Relaxed structures from a DFT study of randomly placed Al vacancies in Al3Nb (I4/mmm); D022 structure, 3.1 per 100 lattice sites, or 4% of the Al sites

They can include metastable forms, forms that only their symmetry keeps from distorting, and reference structures, such as a clean host or a free molecule. Many lattices were held, and may come from another functional. Learned potentials proposed many of the starting structures, and made any amorphous part.

A periodic cell (138 Al and 48 Nb atoms), relaxed in PBEsol with the lattice free:
186
Lattice="-7.615 7.6093 -8.6182 3.8047 11.4112 8.6182 11.4249 3.8028 -8.6219" pbc="T T T"
Nb 5.728 9.53 -12.968
Nb 1.906 9.515 -12.925
Al 3.815 11.405 -12.923
Nb 1.946 13.314 -12.887
Nb 5.718 13.319 -12.927
Al 7.59 7.578 -12.794
Al 3.911 9.417 -10.759
Al 7.537 9.429 -10.767
Al 0.013 9.519 -10.772
Al 1.94 11.378 -10.771
Al 5.713 11.395 -10.776
Al 0.013 13.3 -10.772
Al 3.809 13.314 -10.769
Al 7.619 13.31 -10.773
Al 5.715 15.222 -10.775
Al 1.927 7.588 -10.708
Al 5.698 5.707 -8.698
Nb 7.614 7.601 -8.654
Nb 11.418 3.818 -8.614
Al 9.464 5.705 -8.643
Nb -3.804 7.612 -8.614
Nb -0.018 7.63 -8.621
Nb 3.835 7.629 -8.635
Al -1.896 9.512 -8.625
Al 1.919 9.469 -8.611
Al 5.718 9.46 -8.649
Al 9.511 9.488 -8.621
Nb -3.811 11.409 -8.61
Nb 0.01 11.408 -8.608
Nb 3.816 11.408 -8.612
Nb 7.611 11.406 -8.619
Al -1.899 13.313 -8.621
Al 1.902 13.313 -8.617
Al 5.713 13.31 -8.618
Al 9.525 13.307 -8.614
Nb 3.811 15.222 -8.614
Nb 7.617 15.214 -8.62
Al 5.713 17.126 -8.607
Nb 7.611 19.022 -8.611
Al 2.011 7.439 -6.551
Al 9.439 3.901 -6.47
Al 5.675 4.013 -6.5
Al -3.804 5.697 -6.452
Al 0.018 5.704 -6.519
Al 11.408 5.706 -6.467
Al 5.689 7.382 -6.47
Al 9.425 7.503 -6.488
Al -5.71 7.61 -6.462
Al -1.898 7.606 -6.468
Al 3.829 9.445 -6.478
Al 7.576 9.436 -6.482
Al -3.806 9.512 -6.463
Al 0.05 9.468 -6.468
Al 11.423 9.51 -6.471
Al -1.889 11.404 -6.461
Al 1.907 11.407 -6.465
Al 5.712 11.389 -6.471
Al 9.506 11.393 -6.471
Al 3.813 13.313 -6.461
Al 7.615 13.311 -6.463
Al -0.04 13.357 -6.464
Al 1.903 15.223 -6.459
Al 5.715 15.221 -6.455
Al 9.521 15.22 -6.451
Al 3.807 17.129 -6.452
Al 9.521 19.017 -6.455
Al 7.59 20.946 -6.453
Al 7.618 17.132 -6.445
Al 5.704 19.043 -6.447
Al 0.006 3.803 -4.354
Al 3.797 3.848 -4.436
Al 7.617 3.853 -4.396
Al 7.612 7.547 -4.395
Al 3.799 7.555 -4.416
Nb 5.709 1.919 -4.304
Nb -1.903 5.707 -4.318
Nb 1.873 5.701 -4.301
Al -3.801 7.607 -4.3
Al 0.005 7.603 -4.343
Al 11.426 7.616 -4.339
Nb -1.906 9.513 -4.307
Nb 1.905 9.507 -4.307
Nb 5.713 9.491 -4.316
Nb 9.512 9.5 -4.307
Al -3.806 11.421 -4.316
Al 0.001 11.414 -4.318
Al 3.811 11.401 -4.323
Al 7.611 11.4 -4.316
Al 11.419 11.404 -4.332
Nb -5.704 13.324 -4.301
Nb -1.914 13.326 -4.301
Nb 1.905 13.319 -4.315
Nb 5.714 13.311 -4.325
Nb 9.518 13.303 -4.32
Al -0.001 15.219 -4.315
Al 3.818 15.225 -4.263
Al 7.614 15.224 -4.258
Al 11.416 15.253 -4.26
Nb -1.863 17.128 -4.251
Nb 1.903 17.126 -4.309
Nb 5.709 17.129 -4.301
Nb 9.507 17.111 -4.322
Al 3.81 19.033 -4.277
Nb 5.712 5.698 -4.237
Al 7.656 19.023 -4.211
Al -0.016 1.897 -2.165
Al 3.806 1.916 -2.168
Al -1.951 3.747 -2.154
Al 1.897 3.801 -2.171
Al 5.713 3.809 -2.165
Al -0.023 5.682 -2.161
Al 3.805 5.701 -2.165
Al -1.925 7.576 -2.155
Al 1.9 7.597 -2.165
Al 5.709 7.593 -2.166
Al 9.511 7.607 -2.16
Al 0.003 9.499 -2.152
Al 3.805 9.493 -2.17
Al 7.601 9.496 -2.158
Al 11.421 9.513 -2.157
Al -1.9 11.414 -2.154
Al 1.912 11.41 -2.157
Al 5.708 11.408 -2.159
Al 9.508 11.408 -2.157
Al 13.325 11.424 -2.155
Al -3.808 13.328 -2.155
Al -0.001 13.321 -2.152
Al 3.823 13.325 -2.155
Al 7.624 13.33 -2.155
Al -1.916 15.234 -2.15
Al 9.563 15.246 -2.157
Al 13.251 15.282 -2.156
Al 11.419 13.33 -2.149
Al 1.91 15.222 -2.145
Al 5.733 15.272 -2.089
Al 0.002 17.125 -2.149
Al 3.837 17.128 -2.095
Al 7.649 17.159 -2.11
Al 1.906 19.028 -2.149
Nb 3.8 7.565 -0.051
Nb 3.814 11.455 -0.062
Nb 7.644 15.166 -0.054
Al 1.9 1.902 -0.014
Nb -0.003 3.793 0.001
Al 1.891 5.702 -0.001
Nb -0.003 7.61 -0.001
Nb 7.61 7.621 0.005
Al 5.645 9.511 0.036
Al 9.512 9.514 0.003
Nb 0.005 11.404 -0.007
Nb 7.601 11.404 -0.006
Nb 11.418 11.414 0.007
Al -1.901 13.316 0.016
Al 1.907 13.316 0.025
Al 9.512 13.317 0.022
Al 13.32 13.331 0.018
Al 5.717 13.352 0.015
Nb 0 15.218 0.006
Nb 3.791 15.201 -0.008
Nb 11.408 15.2 -0.011
Al -1.912 17.124 0.009
Al 1.936 17.118 0.006
Al 1.963 9.51 0.054
Al 3.851 13.337 2.143
Al 7.589 13.338 2.141
Al 5.812 15.379 2.056
Al 1.905 3.81 2.154
Al 3.811 5.729 2.152
Al 2.008 7.719 2.155
Al 5.582 7.743 2.156
Al 0.019 9.519 2.161
Al 7.591 9.517 2.156
Al 2.037 11.31 2.158
Al 5.593 11.306 2.151
Al 9.512 11.427 2.159
Al 0.034 13.272 2.164
Al 11.384 13.376 2.158
Al 1.899 15.21 2.164
Al 3.802 7.682 4.261
Al 3.804 11.361 4.262
Al 7.615 11.431 4.282
Nb 1.921 13.318 4.294
Nb 5.705 13.311 4.318
Nb 1.853 9.517 4.364
Al 3.776 9.547 6.47
Al 5.708 11.416 6.462

A periodic cell (138 Al and 48 Nb atoms), relaxed in PBEsol with the lattice free:
186
Lattice="13.3133 -1.9039 -4.3157 -1.8998 5.7056 -12.9377 5.7037 13.3175 4.3138" pbc="T T T"
Al 9.543 3.803 -15.088
Al 11.529 5.602 -15.087
Al 7.614 5.702 -15.096
Al 9.554 7.566 -15.094
Al 11.475 3.767 -12.974
Al 7.611 3.801 -12.93
Nb 1.928 5.703 -12.943
Nb 5.706 5.703 -12.944
Nb 9.524 5.696 -12.933
Nb 13.315 5.741 -12.889
Al 3.793 7.61 -12.937
Al 7.615 7.602 -12.94
Al 11.414 7.608 -12.942
Nb 5.71 9.501 -12.934
Nb 9.515 9.512 -12.942
Nb 13.32 9.516 -12.936
Al 11.416 11.418 -12.935
Nb 13.313 13.321 -12.943
Al 15.23 15.211 -12.912
Al 11.427 1.866 -10.85
Al 5.696 3.811 -10.772
Al 9.521 3.794 -10.788
Al 1.823 3.885 -10.773
Al 3.784 5.714 -10.785
Al 7.608 5.701 -10.771
Al 11.43 5.685 -10.779
Al 1.802 7.516 -10.779
Al 5.704 7.604 -10.775
Al 9.517 7.601 -10.776
Al 13.324 7.607 -10.776
Al 0.005 9.494 -10.774
Al 3.772 9.467 -10.778
Al 7.605 9.505 -10.777
Al 11.415 9.517 -10.778
Al 1.911 11.412 -10.778
Al 5.691 11.391 -10.775
Al 9.501 11.413 -10.783
Al 13.342 11.426 -10.776
Al 3.813 13.32 -10.779
Al 7.589 13.314 -10.788
Al 11.4 13.33 -10.785
Al 13.325 15.214 -10.779
Al 9.458 15.26 -10.791
Al 11.406 17.119 -10.785
Al 15.296 13.352 -10.709
Al 9.51 1.901 -8.651
Nb 3.809 3.864 -8.682
Al 1.848 5.703 -8.659
Nb 3.761 7.598 -8.67
Nb 7.644 7.602 -8.654
Al 5.63 1.914 -8.56
Nb 0.033 3.769 -8.591
Nb 7.589 3.794 -8.634
Nb 11.413 3.802 -8.618
Al 9.5 5.693 -8.586
Al 13.324 5.694 -8.639
Nb 11.417 7.604 -8.625
Al 1.91 9.518 -8.615
Al 9.499 9.51 -8.579
Al 13.321 9.51 -8.631
Nb 3.816 11.404 -8.63
Nb 7.595 11.41 -8.647
Nb 11.412 11.416 -8.637
Nb 15.195 11.395 -8.627
Al 1.922 13.329 -8.582
Al 5.701 13.321 -8.585
Al 9.496 13.321 -8.617
Al 13.346 13.325 -8.627
Nb 3.819 15.228 -8.614
Nb 7.591 15.228 -8.64
Nb 11.406 15.219 -8.639
Nb 15.199 15.25 -8.623
Al 9.494 17.119 -8.622
Al 5.702 17.182 -8.576
Al 5.716 5.763 -8.523
Al 5.711 9.448 -8.538
Al 7.578 1.9 -6.471
Al 11.434 1.879 -6.476
Al 2.039 3.725 -6.483
Al 5.599 3.73 -6.465
Al 9.472 3.82 -6.472
Al 13.323 3.796 -6.476
Al 0.042 5.659 -6.471
Al 11.405 5.703 -6.465
Al 3.897 5.778 -6.461
Al 1.921 7.598 -6.469
Al 13.316 7.606 -6.472
Al 3.917 9.397 -6.454
Al 11.4 9.505 -6.468
Al 15.226 9.522 -6.475
Al 1.956 11.384 -6.459
Al 5.715 11.39 -6.458
Al 9.455 11.373 -6.477
Al 13.308 11.426 -6.481
Al 7.602 13.324 -6.469
Al 11.379 13.32 -6.474
Al 15.238 13.322 -6.532
Al 13.3 15.217 -6.47
Al 9.47 15.255 -6.472
Al 7.471 5.816 -6.393
Al 9.466 7.592 -6.422
Al 7.485 9.334 -6.387
Al 3.823 13.347 -6.406
Al 5.696 15.239 -6.403
Al 3.893 17.184 -6.42
Al 3.795 3.734 -4.379
Al 3.89 7.597 -4.382
Nb 9.503 13.279 -4.379
Al 7.605 -0.005 -4.325
Al 11.424 0.001 -4.32
Nb 1.867 1.919 -4.284
Nb 5.739 1.897 -4.261
Nb 9.508 1.892 -4.315
Nb 13.325 1.898 -4.309
Al 0 3.803 -4.349
Al 7.608 3.825 -4.341
Al 11.41 3.796 -4.325
Nb 5.667 5.624 -4.257
Nb 1.916 5.704 -4.297
Nb 9.523 5.677 -4.312
Nb 13.314 5.709 -4.312
Al 11.372 7.604 -4.319
Al 15.222 7.614 -4.319
Nb 1.917 9.504 -4.301
Nb 9.518 9.524 -4.32
Nb 13.307 9.509 -4.316
Nb 17.114 9.522 -4.312
Nb 5.676 9.576 -4.26
Al 7.61 11.387 -4.324
Al 11.405 11.413 -4.314
Al 15.21 11.427 -4.343
Al 3.804 11.456 -4.308
Nb 5.744 13.31 -4.318
Nb 13.293 13.331 -4.32
Nb 17.115 13.312 -4.329
Al 7.658 15.228 -4.262
Al 5.682 -0.002 -2.16
Al 0.083 1.818 -2.151
Al 7.602 1.9 -2.156
Al 1.903 3.777 -2.156
Al 5.666 3.764 -2.159
Al 9.514 3.79 -2.166
Al 13.321 3.807 -2.158
Al 3.806 5.693 -2.171
Al 7.59 5.701 -2.215
Al 11.4 5.711 -2.167
Al 15.238 5.722 -2.153
Al 1.923 7.608 -2.165
Al 5.728 7.604 -2.225
Al 9.462 7.605 -2.227
Al 13.31 7.612 -2.16
Al 3.826 9.529 -2.164
Al 7.597 9.5 -2.216
Al 11.393 9.508 -2.169
Al 15.206 9.531 -2.161
Al 9.496 11.429 -2.174
Al 17.136 11.408 -2.161
Al 5.75 11.468 -2.161
Al 13.26 11.462 -2.165
Al 15.211 13.318 -2.166
Al 3.816 13.362 -2.216
Al 7.731 13.435 -2.17
Al 5.735 15.222 -2.186
Al 3.72 1.811 -2.149
Al 11.258 13.445 -2.15
Al 1.902 1.832 -0.01
Nb 3.786 3.797 0.011
Al 1.907 5.707 -0.013
Al 5.705 5.701 -0.036
Al 9.497 5.709 -0.031
Nb 3.806 7.611 0.009
Nb 7.601 7.609 -0.014
Nb 11.408 7.611 -0.006
Al 5.709 9.519 -0.032
Al 9.5 9.511 -0.029
Al 13.303 9.523 -0.005
Nb 7.614 11.399 -0.039
Nb 11.394 11.428 -0.006
Nb 15.218 11.416 -0.005
Nb 18.987 11.415 -0.001
Al 5.738 13.315 0.006
Al 9.471 13.368 -0.009
Al 9.392 11.527 2.139
Al 7.607 9.541 2.152
Al 3.844 9.559 2.159
Al 5.813 11.518 2.151

A periodic cell (138 Al and 48 Nb atoms), relaxed in PBEsol with the lattice free:
186
Lattice="-1.9043 -13.3366 -4.3028 13.3324 -1.9053 -4.3036 5.715 -5.7182 12.9151" pbc="T T T"
Al 9.517 -15.253 -6.448
Al 7.609 -13.337 -6.449
Al 11.438 -13.345 -6.45
Al 9.524 -11.427 -6.448
Al 11.44 -9.505 -6.44
Al 7.604 -15.266 -4.306
Al 11.467 -15.233 -4.316
Nb 5.701 -13.337 -4.306
Nb 9.517 -13.338 -4.303
Nb 13.318 -13.298 -4.294
Al 7.608 -11.403 -4.288
Al 11.433 -11.428 -4.304
Nb 9.548 -9.556 -4.304
Nb 5.719 -9.536 -4.349
Al 11.395 -7.613 -4.27
Nb 9.539 -5.69 -4.282
Al 11.428 -3.817 -4.266
Nb 1.914 -13.292 -4.235
Al 3.806 -11.368 -4.199
Al 11.426 -17.144 -2.161
Al 5.7 -15.238 -2.164
Al 9.507 -15.233 -2.16
Al 13.368 -15.239 -2.216
Al 7.576 -13.302 -2.154
Al 11.432 -13.337 -2.156
Al 9.511 -11.422 -2.152
Al 13.345 -11.43 -2.164
Al 7.601 -9.481 -2.218
Al 11.419 -9.515 -2.151
Al 5.626 -7.696 -2.186
Al 13.333 -7.611 -2.15
Al 3.804 -5.72 -2.175
Al 7.561 -5.739 -2.161
Al 13.355 -3.801 -2.152
Al 5.559 -3.72 -2.222
Al 7.592 -1.918 -2.154
Al 0.082 -13.301 -2.078
Al 3.779 -13.318 -2.085
Al 1.996 -11.346 -2.107
Al 5.619 -11.334 -2.15
Al 0.023 -9.521 -2.15
Al 2.037 -7.74 -2.149
Al 9.484 -7.584 -2.147
Al 11.4 -5.713 -2.089
Al 9.498 -3.858 -2.082
Al 1.968 -9.549 -0.067
Al 5.656 -9.519 -0.106
Al 5.75 -5.708 -0.073
Al 1.969 -1.908 -0.054
Al 5.651 -1.904 -0.063
Al 9.517 -17.155 -0.03
Al 13.338 -17.144 -0.033
Nb 3.841 -15.271 0.008
Nb 7.619 -15.236 0.002
Nb 11.425 -15.242 0.005
Al 5.688 -13.337 -0.023
Al 9.517 -13.333 -0.01
Al 13.337 -13.342 -0.033
Nb 7.613 -11.425 0.005
Nb 11.422 -11.432 0.006
Nb 15.234 -11.431 0.015
Al 9.513 -9.486 -0.038
Al 13.331 -9.527 -0.01
Nb 0.008 -7.623 0.008
Nb 7.582 -7.649 -0.013
Nb 11.452 -7.645 0.004
Nb 15.237 -7.617 0.013
Al 1.9 -5.706 -0.045
Al 13.299 -5.715 -0.009
Nb 0.006 -3.805 0.008
Nb 3.808 -3.849 0.032
Nb 7.581 -3.773 0.003
Nb 11.452 -3.773 0.003
Nb 15.211 -3.836 0.007
Nb 0.009 -0.01 0
Nb 3.832 -11.443 0.052
Nb 3.806 -7.579 0.056
Al 11.426 -17.151 2.15
Al 1.908 -15.22 2.09
Al 5.718 -15.245 2.145
Al 3.787 -13.339 2.099
Al 1.909 -11.449 2.091
Al 5.711 -11.429 2.141
Al 3.808 -9.529 2.148
Al 7.612 -9.522 2.137
Al 11.419 -9.523 2.149
Al 1.908 -7.618 2.149
Al 5.716 -7.619 2.141
Al 9.518 -7.597 2.086
Al 7.634 -5.719 2.082
Al 11.396 -5.716 2.088
Al 15.24 -5.714 2.147
Al 5.711 -3.811 2.143
Al 9.516 -3.834 2.087
Al 13.335 -19.055 2.152
Al 7.62 -17.158 2.156
Al 15.251 -17.161 2.153
Al 9.523 -15.246 2.152
Al 13.335 -15.249 2.154
Al 7.617 -13.333 2.15
Al 11.427 -13.337 2.156
Al 15.238 -13.337 2.158
Al 9.521 -11.424 2.153
Al 13.328 -11.434 2.16
Al 15.236 -9.532 2.159
Al 13.324 -7.616 2.15
Al 3.813 -5.713 2.159
Al 1.912 -3.802 2.152
Al 3.816 -1.876 2.219
Al 15.246 -19.061 4.315
Al 11.425 -19.047 4.332
Nb 5.727 -17.155 4.299
Nb 9.516 -17.153 4.295
Nb 13.339 -17.156 4.301
Al 3.812 -15.246 4.28
Al 7.621 -15.247 4.318
Al 15.237 -15.238 4.347
Nb 1.905 -13.341 4.298
Nb 5.718 -13.339 4.306
Nb 9.523 -13.338 4.298
Nb 13.334 -13.34 4.317
Al 3.806 -11.438 4.27
Al 7.625 -11.427 4.332
Nb 5.713 -9.531 4.311
Nb 9.524 -9.53 4.311
Nb 13.336 -9.532 4.306
Al 3.811 -7.624 4.296
Al 7.628 -7.624 4.292
Al 11.419 -7.625 4.308
Al 15.238 -7.627 4.312
Nb 5.71 -5.717 4.309
Nb 9.523 -5.717 4.281
Nb 13.337 -5.717 4.303
Al 3.812 -3.78 4.29
Al 7.626 -3.821 4.267
Al 11.429 -15.244 4.353
Al 11.427 -11.433 4.377
Al 15.236 -11.441 4.352
Al 5.718 -3.812 6.449
Al 9.418 -19.162 6.457
Al 3.854 -17.188 6.461
Al 7.628 -17.167 6.471
Al 11.383 -17.177 6.479
Al 5.717 -15.248 6.454
Al 9.524 -15.24 6.468
Al 13.324 -15.228 6.517
Al 3.812 -13.336 6.459
Al 7.627 -13.337 6.469
Al 11.442 -13.336 6.523
Al 15.208 -13.34 6.533
Al 13.326 -11.455 6.53
Al 5.721 -11.43 6.465
Al 9.524 -11.418 6.522
Al 17.157 -11.449 6.478
Al 3.812 -9.532 6.465
Al 7.651 -9.529 6.514
Al 11.409 -9.53 6.514
Al 15.234 -9.539 6.477
Al 9.526 -7.654 6.516
Al 5.723 -7.63 6.457
Al 13.331 -7.635 6.46
Al 17.151 -7.634 6.465
Al 3.812 -5.717 6.456
Al 7.626 -5.727 6.46
Al 11.426 -5.728 6.461
Al 5.715 -17.157 8.639
Nb 3.811 -15.244 8.608
Nb 7.585 -15.239 8.559
Al 5.717 -13.329 8.64
Nb 7.621 -11.464 8.607
Nb 3.814 -11.431 8.612
Nb 11.402 -11.42 8.614
Al 5.755 -9.541 8.642
Nb 3.814 -7.631 8.614
Nb 7.563 -7.6 8.557
Nb 11.497 -7.62 8.561
Nb 15.232 -7.624 8.609
Al 5.717 -5.713 8.619
Nb 3.81 -3.817 8.612
Al 9.539 -13.375 8.672
Al 13.322 -9.566 8.671
Al 9.53 -5.805 8.673
Al 7.795 -9.426 10.685
Al 5.794 -11.43 10.769
Al 5.749 -7.638 10.764
Al 7.738 -5.832 10.756
